Relaxed structures from a DFT study of these cases:
- MoCl5 adsorbed on a full inhibitor layer of ethanethiol (bound by EtSH → C2H5S* + ½ H2; 6.1 per nm²) on bare W(110)
- the reaction [C2H5S]* + MoCl5 → Cl* + [C2H5S]MoCl4 at a full inhibitor layer of ethanethiol (bound by EtSH → C2H5S* + ½ H2; 6.1 per nm²) on bare W(110)
- MoCl5 adsorbed on a full inhibitor layer of ethanethiol (bound by EtSH → C2H5S* + ½ H2; 6.1 per nm²), less one molecule per cell, on bare W(110)

They can include metastable forms and reference structures, such as a clean host or a free molecule. Learned potentials proposed many of the starting structures, and made any amorphous part.

A slab (C16Cl5H40MoS8W84, net moment 0.8 μB), relaxed in r2SCAN+rVV10 with the first 42 atoms held:
154
Lattice="12.9382 0 0 -5.9863 11.47 0 0 0 27.5" pbc="T T F"
W 3.862 0.273 6
W 11.586 0.819 6
W 6.373 1.365 6
W 1.159 1.912 6
W 8.883 2.458 6
W 3.669 3.004 6
W -1.545 3.55 6
W 6.179 4.096 6
W 0.965 4.643 6
W 8.69 5.189 6
W 3.476 5.735 6
W -1.738 6.281 6
W 5.986 6.827 6
W 0.772 7.374 6
W 8.497 7.92 6
W 3.283 8.466 6
W -1.931 9.012 6
W 5.793 9.558 6
W 0.579 10.104 6
W -4.635 10.651 6
W 3.09 11.197 6
W 0 0 8.235
W 7.724 0.546 8.235
W 2.51 1.092 8.235
W 10.235 1.639 8.235
W 5.021 2.185 8.235
W -0.193 2.731 8.235
W 7.531 3.277 8.235
W 2.317 3.823 8.235
W 10.042 4.37 8.235
W 4.828 4.916 8.235
W -0.386 5.462 8.235
W 7.338 6.008 8.235
W 2.124 6.554 8.235
W -3.09 7.101 8.235
W 4.635 7.647 8.235
W -0.579 8.193 8.235
W 7.145 8.739 8.235
W 1.931 9.285 8.235
W -3.283 9.832 8.235
W 4.441 10.378 8.235
W -0.772 10.924 8.235
W 6.369 1.367 10.45
W 8.869 2.451 10.449
W 0.964 4.661 10.432
W 8.505 7.906 10.447
W 0.59 10.11 10.436
W 3.862 0.283 10.506
W 11.587 0.824 10.503
W 1.174 1.909 10.501
W 3.659 2.983 10.491
W -1.556 3.545 10.458
W 6.152 4.078 10.451
W 8.692 5.192 10.47
W 3.468 5.733 10.477
W -1.738 6.283 10.462
W 6.004 6.832 10.453
W 0.785 7.391 10.501
W 3.279 8.448 10.467
W -1.931 9.007 10.464
W 5.798 9.579 10.472
W -4.648 10.664 10.504
W 3.09 11.19 10.48
W 7.727 0.535 12.628
W -0.163 2.843 12.571
W 7.542 3.261 12.623
W 10.042 4.391 12.61
W -0.463 5.463 12.625
W 7.314 5.979 12.595
W 4.627 7.607 12.554
W -0.598 8.192 12.625
W -3.339 9.785 12.585
W 4.422 10.379 12.619
W -0.748 10.895 12.604
W 10.211 1.602 12.724
W 2.299 3.871 12.656
W 4.849 4.867 12.681
W 2.114 6.544 12.741
W -3.111 7.102 12.717
W 5.095 2.2 12.765
W 7.145 8.745 12.785
W 1.897 9.31 12.785
W 6.923 11.466 12.789
W 2.511 1.135 12.945
S 11.966 1.636 14.411
S 3.171 8.006 14.406
S -2.305 10.859 14.401
S 9.037 3.207 14.52
S 8.052 7.285 14.518
S 6.035 9.976 14.55
S -1.285 6.767 14.562
S 1.316 10.806 14.709
Mo 3.619 3.328 14.923
Cl 1.808 5.036 14.868
Cl 5.101 5.204 15.086
Cl 5.533 1.958 15.207
Cl 1.991 1.619 15.39
H 8.684 1.044 15.642
H 8.88 5.251 15.707
H 0.735 7.193 15.741
H 3.528 10.972 15.718
H -0.27 8.646 15.751
H -0.82 4.149 15.909
C -0.265 7.57 15.933
C 2.579 11.468 15.922
H -2.455 9.181 16.04
C 9.093 4.251 16.066
C -2.533 10.265 16.14
H -5.584 11.255 16.105
C 11.782 2.036 16.234
C 3.038 8.316 16.24
H 7.678 9.531 16.18
C 6.89 10.276 16.188
H 7.033 5.992 16.3
C 7.36 7.025 16.259
H 6.472 7.656 16.267
H 10.701 1.98 16.374
H 10.124 4.23 16.408
H 2.026 8.693 16.359
H 3.732 9.142 16.379
H -3.562 10.531 16.367
C -0.573 3.371 16.634
H 0.511 3.325 16.726
H 7.098 3.72 16.73
H 12.25 1.22 16.777
H -0.541 10.688 16.85
H 2.702 6.311 17.042
C 8.121 3.747 17.108
H 4.376 6.819 17.07
C -1.576 10.856 17.145
C 3.352 7.173 17.174
H 4.25 0.458 17.262
H 9.19 6.653 17.34
C -0.747 7.199 17.316
H -4.208 8.352 17.327
H 5.137 10.824 17.342
H 8.381 2.74 17.439
Cl 3.513 3.571 17.396
H -0.782 6.115 17.445
C 8.34 7.336 17.367
C 5.995 10.151 17.399
C 2.109 11.363 17.359
H 7.201 0.498 17.517
H -1.737 7.604 17.527
H 5.618 9.135 17.53
H -0.981 3.652 17.611
H 1.883 10.34 17.664
H 8.871 0.274 18.032
H 8.146 4.398 17.987
H -0.058 7.6 18.066
H -1.743 10.375 18.114
H 3.225 7.538 18.199
H 7.839 7.208 18.331
H 6.559 10.411 18.3

A slab (C16Cl5H40MoS8W84, net moment 0.8 μB), relaxed in r2SCAN+rVV10 with the first 42 atoms held:
154
Lattice="12.9382 0 0 -5.9863 11.47 0 0 0 27.5" pbc="T T F"
W 3.862 0.273 6
W 11.586 0.819 6
W 6.373 1.365 6
W 1.159 1.912 6
W 8.883 2.458 6
W 3.669 3.004 6
W -1.545 3.55 6
W 6.179 4.096 6
W 0.965 4.643 6
W 8.69 5.189 6
W 3.476 5.735 6
W -1.738 6.281 6
W 5.986 6.827 6
W 0.772 7.374 6
W 8.497 7.92 6
W 3.283 8.466 6
W -1.931 9.012 6
W 5.793 9.558 6
W 0.579 10.104 6
W -4.635 10.651 6
W 3.09 11.197 6
W 0 0 8.235
W 7.724 0.546 8.235
W 2.51 1.092 8.235
W 10.235 1.639 8.235
W 5.021 2.185 8.235
W -0.193 2.731 8.235
W 7.531 3.277 8.235
W 2.317 3.823 8.235
W 10.042 4.37 8.235
W 4.828 4.916 8.235
W -0.386 5.462 8.235
W 7.338 6.008 8.235
W 2.124 6.554 8.235
W -3.09 7.101 8.235
W 4.635 7.647 8.235
W -0.579 8.193 8.235
W 7.145 8.739 8.235
W 1.931 9.285 8.235
W -3.283 9.832 8.235
W 4.441 10.378 8.235
W -0.772 10.924 8.235
W 6.37 1.367 10.449
W 8.869 2.45 10.449
W 0.963 4.661 10.433
W 8.505 7.906 10.448
W 0.591 10.11 10.437
W 3.862 0.283 10.505
W 11.589 0.825 10.502
W 1.174 1.909 10.502
W 3.659 2.983 10.491
W -1.557 3.545 10.459
W 6.151 4.079 10.451
W 8.692 5.193 10.469
W 3.468 5.733 10.478
W -1.737 6.283 10.461
W 6.004 6.832 10.454
W 0.785 7.391 10.501
W 3.279 8.447 10.468
W -1.931 9.006 10.464
W 5.798 9.579 10.471
W -4.647 10.663 10.505
W 3.09 11.191 10.481
W 7.726 0.533 12.632
W -0.162 2.844 12.572
W 7.541 3.261 12.619
W 10.041 4.39 12.607
W -0.463 5.462 12.625
W 7.313 5.978 12.595
W 4.625 7.61 12.557
W -0.598 8.192 12.624
W -3.339 9.785 12.587
W 4.423 10.382 12.616
W -0.748 10.896 12.598
W 10.213 1.603 12.729
W 2.301 3.87 12.655
W 4.849 4.867 12.681
W 2.112 6.541 12.741
W -3.111 7.101 12.717
W 5.096 2.199 12.765
W 7.144 8.745 12.784
W 1.898 9.31 12.789
W 6.923 11.464 12.79
W 2.515 1.132 12.946
S 11.971 1.633 14.413
S 3.165 7.995 14.41
S -2.297 10.856 14.403
S 9.036 3.19 14.512
S 8.056 7.284 14.514
S -1.278 6.771 14.565
S 6.038 9.97 14.553
S 1.34 10.81 14.719
Mo 3.623 3.328 14.923
Cl 1.808 5.028 14.868
Cl 5.109 5.203 15.086
Cl 5.539 1.961 15.206
Cl 1.997 1.618 15.388
H 8.772 1.007 15.63
H 8.902 5.239 15.692
H 0.754 7.226 15.715
H -0.275 8.66 15.748
H 3.553 10.904 15.737
H -0.781 4.134 15.924
C -0.25 7.584 15.925
C 2.624 11.441 15.925
C 9.127 4.241 16.05
H -2.45 9.186 16.05
C -2.521 10.272 16.146
H -5.571 11.248 16.1
C 11.788 2.024 16.237
C 3.046 8.301 16.248
H 7.706 9.526 16.156
C 6.912 10.265 16.182
H 7.061 5.97 16.293
C 7.377 7.008 16.257
H 6.48 7.627 16.274
H 10.705 1.979 16.373
H 10.166 4.226 16.369
H 2.064 8.754 16.361
H 3.801 9.071 16.394
H -3.546 10.546 16.377
C -0.554 3.35 16.65
H 12.243 1.198 16.776
H 0.527 3.291 16.756
H 7.147 3.714 16.763
H -0.522 10.696 16.842
C 8.18 3.738 17.116
H 2.521 6.35 17.075
H 4.239 6.672 17.057
C -1.555 10.86 17.145
C 3.264 7.137 17.183
H 4.27 0.462 17.268
H 9.227 6.662 17.31
C -0.706 7.197 17.312
H -4.213 8.349 17.335
H 8.445 2.729 17.437
Cl 3.517 3.567 17.395
H -0.719 6.113 17.437
C 8.361 7.322 17.359
C 6.037 10.126 17.407
H 5.174 10.793 17.37
C 2.139 11.374 17.359
H 7.242 0.53 17.497
H -1.701 7.583 17.538
H 5.669 9.107 17.538
H -0.973 3.634 17.622
H 1.889 10.362 17.681
H 8.904 0.281 18.032
H 8.23 4.386 17.996
H -0.015 7.609 18.055
H -1.715 10.375 18.114
H 3.203 7.52 18.207
H 7.873 7.164 18.326
H 6.616 10.383 18.3

A slab (C16Cl5H40MoS8W84, net moment 0.9 μB), relaxed in r2SCAN+rVV10 with the first 42 atoms held:
154
Lattice="12.9382 0 0 -5.9863 11.47 0 0 0 27.5" pbc="T T F"
W 3.862 0.273 6
W 11.586 0.819 6
W 6.373 1.365 6
W 1.159 1.912 6
W 8.883 2.458 6
W 3.669 3.004 6
W -1.545 3.55 6
W 6.179 4.096 6
W 0.965 4.643 6
W 8.69 5.189 6
W 3.476 5.735 6
W -1.738 6.281 6
W 5.986 6.827 6
W 0.772 7.374 6
W 8.497 7.92 6
W 3.283 8.466 6
W -1.931 9.012 6
W 5.793 9.558 6
W 0.579 10.104 6
W -4.635 10.651 6
W 3.09 11.197 6
W 0 0 8.235
W 7.724 0.546 8.235
W 2.51 1.092 8.235
W 10.235 1.639 8.235
W 5.021 2.185 8.235
W -0.193 2.731 8.235
W 7.531 3.277 8.235
W 2.317 3.823 8.235
W 10.042 4.37 8.235
W 4.828 4.916 8.235
W -0.386 5.462 8.235
W 7.338 6.008 8.235
W 2.124 6.554 8.235
W -3.09 7.101 8.235
W 4.635 7.647 8.235
W -0.579 8.193 8.235
W 7.145 8.739 8.235
W 1.931 9.285 8.235
W -3.283 9.832 8.235
W 4.441 10.378 8.235
W -0.772 10.924 8.235
W 8.869 2.445 10.447
W 6.148 4.08 10.444
W 0.965 4.659 10.427
W 8.503 7.909 10.445
W 0.595 10.112 10.438
W 3.86 0.283 10.503
W 11.596 0.825 10.496
W 6.368 1.365 10.452
W 1.174 1.907 10.499
W 3.66 2.981 10.491
W -1.564 3.541 10.465
W 8.695 5.196 10.471
W 3.469 5.737 10.474
W -1.737 6.28 10.459
W 5.999 6.838 10.458
W 0.784 7.394 10.501
W 3.278 8.449 10.47
W -1.932 8.999 10.472
W 5.798 9.581 10.469
W -4.643 10.662 10.51
W 3.091 11.194 10.49
W -0.158 2.844 12.568
W 7.531 3.258 12.601
W 2.312 3.874 12.642
W 10.032 4.372 12.606
W -0.457 5.453 12.612
W 7.309 5.965 12.589
W 4.622 7.625 12.566
W -0.599 8.195 12.611
W -3.329 9.792 12.611
W 4.428 10.384 12.602
W -0.759 10.901 12.594
W 7.729 0.525 12.654
W 4.847 4.872 12.674
W 2.121 6.552 12.736
W -3.113 7.103 12.74
W 10.229 1.613 12.759
W 5.102 2.2 12.773
W 7.144 8.743 12.779
W 1.897 9.306 12.8
W 6.914 11.458 12.789
W 2.522 1.134 12.949
S 12.007 1.629 14.417
S -2.285 10.886 14.428
S 8.977 3.028 14.495
S -1.373 6.684 14.533
S 8.051 7.255 14.482
S 3.142 7.98 14.457
S 6.085 9.947 14.588
Cl 1.768 5.059 14.836
S 1.439 10.795 14.758
Mo 3.628 3.396 14.918
Cl 5.121 5.262 15.083
Cl 5.538 2.02 15.216
Cl 2.016 1.688 15.377
H 0.615 7.622 15.402
H 9.303 0.573 15.594
H 8.938 5.135 15.58
H -0.686 8.768 15.614
C -0.401 7.728 15.758
H -0.676 4.097 15.946
H 3.558 10.321 15.862
C 2.836 11.132 15.947
H -5.351 11.273 15.877
C 9.24 4.164 15.956
H -4.97 9.566 15.955
C 7.171 10.292 16.081
C 11.846 1.993 16.25
H 10.305 4.196 16.159
H -2.539 9.358 16.208
C -2.476 10.447 16.233
H 7.153 5.96 16.302
C 7.496 6.99 16.255
H 6.625 7.637 16.338
C 2.769 7.793 16.294
H 10.768 1.934 16.407
H 2.263 6.838 16.417
H 2.077 8.61 16.49
H -3.444 10.856 16.505
C -0.504 3.317 16.689
H 12.316 1.157 16.759
H -0.401 10.736 16.774
H 0.568 3.252 16.861
H 7.358 3.628 16.887
H 4.606 8.735 16.892
C 8.42 3.69 17.136
H 9.431 6.637 17.138
H 4.603 6.965 17.053
C -0.562 7.253 17.184
C 4.004 7.869 17.15
C -1.396 10.961 17.154
H 4.507 0.568 17.294
H -0.308 6.195 17.28
C 8.559 7.273 17.289
H -4.048 8.311 17.285
H 7.537 0.62 17.401
Cl 3.47 3.733 17.38
C 2.3 11.297 17.355
H 8.744 2.702 17.472
C 6.538 10.23 17.455
H 5.567 10.729 17.486
H -0.981 3.618 17.628
H -1.576 7.402 17.555
H 1.834 10.381 17.729
H 0.113 7.817 17.835
H 6.401 9.21 17.81
H 9.098 0.088 18.042
H 8.539 4.381 17.976
H -1.516 10.476 18.128
H 3.704 7.961 18.198
H 7.192 10.74 18.17
H 8.154 7.058 18.283
